Relaxed structures from a DFT study of the Σ65 (970)[001] symmetric tilt grain boundary in bcc W

They can include metastable forms and reference structures, such as a clean host or a free molecule. Learned potentials proposed many of the starting structures, and made any amorphous part.

One form of the boundary (W114), relaxed in r2SCAN:
114
Lattice="3.169 0 0 -1.5845 18.066 0 0 0 32.0257" pbc="T T T"
W 0.465 0.138 0.246
W 2.022 2.345 0.507
W 0.392 4.573 0.813
W 1.935 6.808 1.101
W 0.334 9.023 1.363
W 1.934 11.24 1.624
W 0.39 13.476 1.912
W -1.148 15.703 2.223
W 0.466 17.909 2.485
W 0.461 2.067 2.735
W 2.005 4.309 3.009
W 0.362 6.535 3.344
W 1.904 8.733 3.604
W 0.313 10.955 3.835
W 1.944 13.208 4.1
W 0.443 15.439 4.477
W -1.085 17.628 4.739
W 2.104 1.773 4.938
W 0.468 4.044 5.179
W 1.917 6.282 5.611
W 0.259 8.461 5.877
W 1.813 10.667 6.038
W 0.28 12.935 6.23
W -1.084 15.197 6.79
W 0.6 17.364 7.041
W 0.632 1.523 7.147
W 2.166 3.771 7.274
W 0.211 6.071 7.996
W 1.693 8.255 8.2
W 0.084 10.479 8.256
W 1.714 12.729 8.311
W 2.382 1.424 9.371
W 0.801 3.683 9.368
W 0.811 15.078 9.396
W -0.784 17.277 9.376
W -0.143 12.733 10.417
W -0.12 8.26 10.543
W 1.49 10.486 10.482
W 1.36 6.08 10.758
W 2.595 3.785 11.46
W 0.961 1.535 11.596
W 0.995 17.38 11.709
W -0.493 15.212 11.962
W 1.297 12.955 12.498
W -0.235 10.684 12.699
W 1.321 8.477 12.865
W -0.335 6.297 13.132
W 1.121 4.06 13.558
W 2.655 1.792 13.803
W -0.496 17.645 14.007
W 1.144 15.455 14.268
W -0.363 13.226 14.635
W 1.268 10.975 14.901
W -0.321 8.751 15.135
W 1.223 6.552 15.397
W 2.75 4.326 15.73
W 1.126 2.085 16.007
W 1.12 17.928 16.259
W -0.438 15.721 16.52
W 1.192 13.493 16.826
W -0.351 11.258 17.114
W 1.251 9.043 17.375
W -0.349 6.826 17.637
W 1.194 4.59 17.925
W 2.732 2.363 18.236
W 1.119 0.157 18.498
W 1.124 15.999 18.747
W -0.42 13.757 19.021
W 1.223 11.531 19.356
W -0.319 9.333 19.617
W 1.271 7.111 19.848
W -0.36 4.858 20.113
W 1.141 2.627 20.489
W 2.669 0.438 20.752
W -0.519 16.293 20.951
W 1.117 14.022 21.192
W -0.333 11.784 21.624
W 1.326 9.605 21.889
W -0.228 7.399 22.051
W 1.305 5.131 22.243
W 2.669 2.869 22.802
W 0.985 0.702 23.054
W 0.953 16.543 23.159
W -0.581 14.295 23.287
W 1.373 11.995 24.009
W -0.109 9.811 24.213
W -0.129 5.337 24.324
W 1.501 7.587 24.269
W 2.369 0.789 25.388
W 0.773 2.988 25.409
W 0.784 14.383 25.381
W -0.798 16.642 25.384
W 1.728 5.333 26.43
W 0.095 7.58 26.495
W 1.704 9.806 26.556
W 0.225 11.986 26.771
W -1.011 14.281 27.473
W 0.623 16.531 27.609
W 0.59 0.686 27.722
W 2.077 2.854 27.975
W 0.287 5.111 28.511
W 1.82 7.382 28.711
W 0.264 9.589 28.878
W 1.92 11.769 29.145
W 0.463 14.006 29.57
W -1.07 16.274 29.816
W 2.081 0.421 30.02
W 0.441 2.611 30.281
W 1.947 4.84 30.648
W 0.317 7.091 30.913
W 1.906 9.315 31.148
W 0.362 11.514 31.409
W -1.166 13.74 31.743
W 0.459 15.981 32.02

One form of the boundary (W106), relaxed in r2SCAN:
106
Lattice="3.169 0 0 -1.5845 18.066 0 0 0 29.8352" pbc="T T T"
W 0.502 14.701 0.193
W -1.097 16.903 0.483
W 2.083 1.029 0.841
W 0.521 3.215 1.133
W 2.136 5.421 1.373
W 0.565 7.675 1.603
W 2.127 9.963 1.843
W 0.487 12.204 2.164
W -1.139 14.407 2.425
W 0.447 16.631 2.713
W 0.518 0.773 3.134
W 2.156 2.938 3.434
W 0.612 5.14 3.612
W 2.205 7.393 3.76
W 0.565 9.697 3.965
W 1.993 11.948 4.425
W 0.326 14.119 4.671
W -1.255 16.338 4.861
W 2.162 0.522 5.518
W 0.676 2.697 5.787
W 2.286 4.936 5.866
W 0.711 7.172 5.927
W 2.235 9.435 6.019
W 0.171 11.776 6.845
W 1.668 13.958 6.967
W 0.086 16.193 7.002
W 0.832 4.891 8.127
W 2.406 7.126 8.107
W 0.847 9.389 8.08
W 2.43 2.66 8.165
W 0.926 0.454 8.356
W 1.345 16.225 9.162
W -0.22 14.002 9.283
W 1.251 11.837 9.504
W -0.605 9.553 10.131
W 0.923 7.274 10.284
W 2.524 5.034 10.387
W 0.984 2.822 10.527
W 2.642 0.656 10.817
W -0.402 16.499 11.292
W 1.186 14.268 11.559
W -0.456 12.08 11.824
W 1.037 9.839 12.212
W -0.586 7.542 12.442
W 1.008 5.289 12.633
W 2.629 3.085 12.844
W 1.082 0.904 13.131
W 1.111 16.773 13.501
W -0.481 14.564 13.795
W 1.074 12.354 14.065
W -0.547 10.112 14.357
W 1.031 7.831 14.601
W 2.641 5.58 14.857
W 1.083 3.365 15.111
W 2.681 1.163 15.4
W -0.498 17.037 15.758
W 1.063 14.851 16.05
W -0.552 12.645 16.29
W 1.02 10.391 16.521
W -0.542 8.103 16.76
W 1.097 5.862 17.082
W 2.724 3.659 17.342
W 1.138 1.435 17.631
W 1.066 17.293 18.052
W -0.571 15.128 18.351
W 0.972 12.926 18.53
W -0.62 10.673 18.677
W 1.02 8.369 18.882
W -0.409 6.118 19.342
W 1.258 3.947 19.589
W 2.84 1.728 19.779
W -0.577 17.544 20.436
W 0.909 15.369 20.705
W 0.874 10.894 20.845
W -0.701 13.13 20.783
W -0.65 8.631 20.937
W 1.413 6.29 21.762
W 1.498 1.873 21.92
W -0.084 4.108 21.885
W 0.737 8.677 22.998
W -0.822 10.94 23.024
W 0.752 13.175 23.045
W -0.846 15.406 23.083
W 0.658 17.612 23.273
W 0.24 1.841 24.079
W 1.805 4.064 24.201
W 0.333 6.229 24.421
W 2.189 8.513 25.049
W 0.662 10.792 25.201
W -0.94 13.032 25.305
W 0.601 15.244 25.445
W -1.058 17.41 25.735
W 1.987 1.567 26.21
W 0.399 3.798 26.476
W 2.04 5.986 26.742
W 0.548 8.227 27.129
W 2.171 10.524 27.36
W 0.577 12.777 27.55
W -1.045 14.981 27.762
W 0.502 17.162 28.049
W 0.473 1.293 28.418
W 2.065 3.502 28.713
W 0.51 5.712 28.983
W 2.131 7.954 29.275
W 0.553 10.235 29.519
W -1.057 12.486 29.775

One form of the boundary (W112), relaxed in r2SCAN:
112
Lattice="3.169 0 0 -1.5845 18.066 0 0 0 31.5133" pbc="T T T"
W 0.929 12.595 0.006
W -0.62 14.793 0.301
W 1.001 17.016 0.723
W 1.001 1.185 1.118
W 2.558 3.412 1.48
W 0.941 5.626 1.742
W -0.665 7.845 1.916
W 0.915 10.073 2.061
W -0.655 12.303 2.245
W 0.963 14.533 2.518
W -0.582 16.77 2.93
W 2.596 0.936 3.325
W 0.977 3.152 3.732
W 2.521 5.342 4.003
W 0.909 7.545 4.175
W -0.686 9.766 4.293
W 0.909 12.005 4.436
W -0.622 14.271 4.678
W 1.05 16.51 5.132
W 1.066 0.672 5.53
W 2.56 2.893 6.03
W 0.918 5.072 6.327
W 2.462 7.283 6.458
W 0.861 9.512 6.528
W -0.722 11.739 6.601
W 0.923 13.997 6.754
W -0.407 16.262 7.417
W 2.839 0.358 7.692
W 0.905 2.65 8.435
W 2.427 4.882 8.704
W 0.821 7.14 8.742
W -0.776 9.384 8.758
W 0.799 11.604 8.774
W -0.777 13.847 8.797
W 1.677 0.403 9.934
W -1.356 16.267 10.067
W 0.658 13.924 10.842
W -0.849 11.663 10.939
W 2.337 7.183 11.024
W 0.75 9.425 10.984
W 0.745 4.931 11.092
W 2.278 2.725 11.391
W 0.445 0.493 12.147
W 0.483 16.382 12.443
W -0.975 14.151 12.9
W 0.68 11.875 13.101
W 2.29 9.624 13.21
W 0.701 7.388 13.305
W 2.259 5.179 13.459
W 0.63 3.013 13.781
W 2.144 0.791 14.292
W -1.024 16.626 14.672
W 0.607 14.398 15.04
W -0.932 12.152 15.277
W 0.674 9.909 15.439
W 2.26 7.679 15.574
W 0.655 5.471 15.763
W 2.204 3.273 16.058
W 0.584 1.05 16.48
W 0.584 16.881 16.875
W -0.974 14.654 17.237
W 0.643 12.44 17.498
W 2.249 10.221 17.673
W 0.669 7.993 17.817
W 2.239 5.763 18.002
W 0.621 3.533 18.275
W 2.166 1.296 18.687
W -1.011 17.13 19.082
W 0.608 14.914 19.488
W -0.936 12.724 19.76
W 0.675 10.521 19.932
W 2.27 8.3 20.049
W 0.675 6.061 20.193
W 2.206 3.795 20.434
W 0.535 1.556 20.888
W 0.519 17.394 21.287
W -0.975 15.173 21.786
W 0.667 12.994 22.083
W -0.877 10.783 22.215
W 0.723 8.554 22.285
W 2.306 6.327 22.358
W 0.661 4.069 22.51
W 1.991 1.804 23.174
W -1.255 17.708 23.448
W 0.679 15.416 24.192
W 0.785 6.462 24.531
W 2.361 8.682 24.514
W 0.764 10.926 24.498
W -0.842 13.184 24.461
W 2.361 4.219 24.554
W -0.093 17.663 25.691
W 2.941 1.799 25.823
W 0.927 4.142 26.598
W 2.433 6.403 26.696
W 0.835 8.641 26.741
W -0.753 10.883 26.781
W 0.84 13.135 26.849
W -0.693 15.341 27.147
W 1.139 17.573 27.904
W 1.101 1.684 28.2
W 2.56 3.915 28.657
W 0.904 6.191 28.858
W -0.706 8.442 28.967
W 0.884 10.678 29.061
W -0.675 12.887 29.215
W 0.954 15.053 29.537
W -0.56 17.275 30.048
W 2.609 1.44 30.429
W 0.978 3.668 30.797
W 2.517 5.914 31.033
W 0.911 8.157 31.195
W -0.676 10.387 31.331

One form of the boundary (W210), relaxed in r2SCAN:
210
Lattice="6.338 0 0 -1.5845 18.066 0 0 0 29.6219" pbc="T T T"
W 2.857 13.791 0.001
W 1.24 15.991 0.247
W 4.408 15.988 0.247
W 1.215 0.133 0.56
W 4.378 0.134 0.565
W 2.788 2.351 0.854
W 5.956 2.356 0.862
W 1.22 4.577 1.114
W 4.389 4.572 1.111
W -0.339 6.794 1.369
W 2.831 6.794 1.37
W 1.264 9.034 1.675
W 4.432 9.036 1.675
W -0.339 11.278 1.979
W 2.832 11.276 1.978
W 1.221 13.496 2.231
W 4.389 13.498 2.239
W -0.38 15.716 2.486
W 2.789 15.719 2.495
W 1.214 17.937 2.79
W 4.379 17.938 2.782
W 1.24 2.083 3.097
W 4.407 2.08 3.105
W 2.856 4.278 3.349
W -0.313 4.283 3.351
W 1.292 6.506 3.581
W 4.46 6.508 3.578
W -0.315 8.769 3.845
W 2.855 8.77 3.846
W 1.208 11.009 4.212
W 4.376 11.005 4.214
W -0.429 13.208 4.479
W 2.742 13.204 4.476
W 1.141 15.42 4.692
W 4.304 15.43 4.71
W -0.415 17.67 4.975
W 2.801 17.682 5.033
W 2.87 1.819 5.385
W 6.04 1.831 5.378
W 1.348 3.994 5.625
W 4.515 4.004 5.618
W -0.21 6.221 5.769
W 2.958 6.22 5.767
W 1.33 8.499 5.969
W 4.498 8.496 5.967
W -0.454 10.758 6.507
W 2.716 10.759 6.518
W 1.032 12.935 6.752
W 4.196 12.922 6.759
W -0.585 15.15 6.896
W 2.603 15.162 6.886
W 1.036 17.374 7.052
W 4.384 17.437 7.255
W 4.591 1.605 7.743
W 1.406 1.553 7.794
W -0.096 3.79 7.92
W 3.065 3.793 7.924
W 1.506 6.021 7.975
W 4.675 6.017 7.974
W -0.127 8.275 8.037
W 3.042 8.272 8.036
W 0.808 10.63 9.047
W 3.958 10.631 9.1
W -0.789 12.819 9.077
W 2.38 12.848 9.079
W 0.77 15.054 9.078
W 3.989 15.054 9.081
W 2.382 17.259 9.08
W 1.708 8.273 10.127
W 4.877 8.271 10.125
W 1.678 3.789 10.238
W 4.855 3.791 10.233
W 0.076 6.019 10.185
W 3.246 6.015 10.185
W 0.177 1.551 10.366
W 3.328 1.603 10.408
W 0.372 17.432 10.904
W 3.721 17.371 11.111
W -0.996 15.145 11.263
W 2.154 15.159 11.273
W 0.562 12.916 11.396
W 3.725 12.932 11.407
W 2.039 10.755 11.637
W 5.21 10.754 11.65
W 0.253 8.492 12.196
W 3.422 8.493 12.192
W 1.794 6.215 12.392
W 4.962 6.217 12.392
W 0.236 3.99 12.533
W 3.407 3.999 12.541
W 1.882 1.827 12.779
W 5.053 1.815 12.773
W 1.952 17.679 13.125
W -1.167 17.664 13.186
W 0.452 15.423 13.448
W 3.613 15.417 13.469
W -1.154 13.203 13.681
W 2.014 13.199 13.681
W 0.378 11.002 13.946
W 3.547 11.002 13.945
W 1.899 8.766 14.315
W 5.068 8.764 14.316
W 0.292 6.5 14.581
W 3.462 6.504 14.581
W 1.896 4.275 14.812
W 5.066 4.275 14.806
W 0.346 2.078 15.058
W 3.514 2.075 15.058
W 0.375 17.932 15.376
W 3.539 17.933 15.371
W -1.203 15.71 15.673
W 1.965 15.715 15.665
W 0.365 13.494 15.922
W 3.534 13.489 15.925
W 1.922 11.272 16.181
W 5.093 11.272 16.18
W 0.321 9.03 16.485
W 3.49 9.032 16.485
W 1.922 6.79 16.789
W 5.092 6.788 16.79
W 3.533 4.57 17.042
W 0.365 4.568 17.05
W 1.964 2.347 17.306
W 5.134 2.351 17.297
W 0.375 0.128 17.593
W 3.539 0.129 17.601
W 0.346 15.986 17.916
W 3.514 15.983 17.908
W 1.898 13.788 18.16
W 5.066 13.783 18.161
W 0.294 11.558 18.389
W 3.461 11.56 18.392
W 1.899 9.296 18.657
W 5.069 9.297 18.656
W 0.377 7.061 19.025
W 3.546 7.057 19.023
W 2.012 4.862 19.287
W 5.182 4.858 19.29
W 0.449 2.636 19.521
W 3.612 2.646 19.503
W 1.952 0.384 19.844
W 5.169 0.396 19.786
W -1.287 16.235 20.189
W 1.884 16.247 20.196
W 0.239 14.062 20.428
W 3.406 14.072 20.436
W 1.796 11.846 20.578
W 4.963 11.845 20.58
W 0.255 9.57 20.778
W 3.424 9.567 20.78
W 2.037 7.307 21.329
W 5.208 7.308 21.318
W 0.558 5.144 21.57
W 3.721 5.131 21.563
W 2.15 2.904 21.697
W 5.339 2.916 21.707
W 3.718 0.692 21.863
W 0.37 0.629 22.066
W 0.162 16.461 22.554
W 3.347 16.513 22.605
W 1.688 14.273 22.735
W 4.849 14.276 22.731
W 1.711 9.794 22.847
W 4.881 9.791 22.848
W 0.079 12.049 22.785
W 3.247 12.045 22.786
W 2.371 0.807 23.891
W 0.765 3.012 23.892
W 3.984 3.012 23.889
W 2.373 5.218 23.89
W 5.543 5.247 23.888
W 0.796 7.435 23.911
W 3.945 7.436 23.858
W -0.124 9.795 24.936
W 3.045 9.793 24.938
W 4.677 12.047 24.996
W 1.508 12.051 24.996
W -0.102 14.275 25.044
W 3.075 14.277 25.049
W 1.426 16.463 25.219
W 4.577 16.515 25.177
W 4.382 0.634 25.715
W 1.032 0.695 25.922
W 2.599 2.907 26.084
W 5.749 2.921 26.074
W 1.029 5.134 26.218
W 4.192 5.15 26.207
W 2.715 7.311 26.447
W -0.457 7.312 26.461
W 1.331 9.573 27.003
W 4.5 9.575 27.007
W -0.208 11.849 27.203
W 2.96 11.851 27.203
W 4.518 14.076 27.344
W 1.347 14.067 27.352
W 2.872 16.239 27.59
W -0.299 16.251 27.584
W 2.802 0.387 27.936
W 5.92 0.402 27.997
W 1.14 2.649 28.28
W 4.302 2.643 28.259
W 2.74 4.867 28.492
W 5.908 4.863 28.492
W 1.207 7.064 28.756
W 4.376 7.064 28.757
W -0.314 9.302 29.127
W 2.855 9.3 29.126
W 1.292 11.562 29.392
W 4.461 11.566 29.392
W -0.313 13.791 29.617

The cleaved cell (W114), relaxed in r2SCAN:
114
Lattice="3.169 0 0 -1.5845 18.066 0 0 0 45.0257" pbc="T T F"
W 1.174 3.357 6.898
W 2.758 1.288 7.096
W -0.411 17.133 7.376
W 1.173 14.899 7.646
W -0.408 12.678 7.906
W 1.179 10.467 8.183
W -0.403 8.237 8.451
W 1.18 6.03 8.671
W 2.761 3.795 8.918
W 1.172 1.537 9.264
W 1.168 17.387 9.515
W -0.415 15.161 9.784
W 1.173 12.944 10.056
W -0.403 10.717 10.326
W 1.187 8.496 10.599
W -0.4 6.267 10.857
W 1.178 4.045 11.167
W 2.755 1.828 11.463
W -0.42 17.665 11.748
W 1.164 15.442 12.013
W -0.413 13.216 12.287
W 1.183 10.997 12.565
W -0.394 8.775 12.831
W 1.192 6.555 13.096
W 2.766 4.333 13.387
W 1.165 2.105 13.682
W 1.152 17.949 13.963
W -0.432 15.722 14.232
W 1.165 13.489 14.506
W -0.397 11.267 14.793
W 1.208 9.056 15.063
W -0.376 6.831 15.322
W 1.193 4.598 15.601
W 2.744 2.378 15.916
W 1.13 0.17 16.189
W 1.124 16.003 16.444
W -0.438 13.759 16.71
W 1.196 11.538 17.039
W -0.348 9.34 17.299
W 1.25 7.117 17.534
W -0.369 4.867 17.795
W 1.142 2.639 18.171
W 2.671 0.449 18.437
W -0.523 16.299 18.641
W 1.105 14.029 18.881
W -0.355 11.793 19.303
W 1.303 9.613 19.573
W -0.25 7.406 19.733
W 1.29 5.139 19.931
W 2.668 2.881 20.481
W 0.981 0.711 20.738
W 0.949 16.555 20.847
W -0.59 14.305 20.977
W 1.346 12.009 21.684
W -0.13 9.826 21.892
W -0.148 5.353 22.012
W 1.481 7.601 21.952
W 2.358 0.807 23.075
W 0.771 3.005 23.079
W 0.778 14.399 23.069
W -0.808 16.657 23.073
W 1.711 5.352 24.117
W 0.08 7.601 24.178
W 1.69 9.826 24.241
W 0.21 12.008 24.453
W -1.023 14.302 25.164
W 0.607 16.55 25.297
W 0.573 0.705 25.406
W 2.056 2.876 25.661
W 0.27 5.131 26.196
W 1.81 7.403 26.397
W 0.256 9.613 26.561
W 1.915 11.794 26.833
W 0.452 14.029 27.261
W -1.09 16.294 27.505
W 2.055 0.441 27.705
W 0.416 2.631 27.967
W 1.927 4.857 28.331
W 0.307 7.111 28.59
W 1.906 9.34 28.831
W 0.362 11.54 29.1
W -1.174 13.762 29.437
W 0.431 16.001 29.708
W 0.426 0.162 29.959
W 1.981 2.366 30.222
W 0.365 4.587 30.525
W 1.934 6.824 30.796
W 0.35 9.054 31.06
W 1.954 11.271 31.343
W 0.393 13.498 31.641
W -1.178 15.724 31.932
W 0.404 17.943 32.191
W 0.392 2.098 32.458
W 1.961 4.317 32.736
W 0.366 6.545 33.014
W 1.951 8.767 33.279
W 0.374 10.996 33.562
W 1.969 13.213 33.861
W 0.394 15.435 34.17
W -1.189 17.664 34.426
W 1.973 1.819 34.695
W 0.378 4.045 34.969
W 1.956 6.262 35.243
W 0.371 8.489 35.51
W 1.96 10.705 35.763
W 0.384 12.963 36.109
W -1.196 15.198 36.356
W 0.39 17.405 36.573
W 0.386 1.569 36.842
W 1.968 3.777 37.118
W 0.378 6.001 37.379
W 1.962 8.235 37.65
W 0.378 10.456 37.93
W 1.964 12.527 38.128
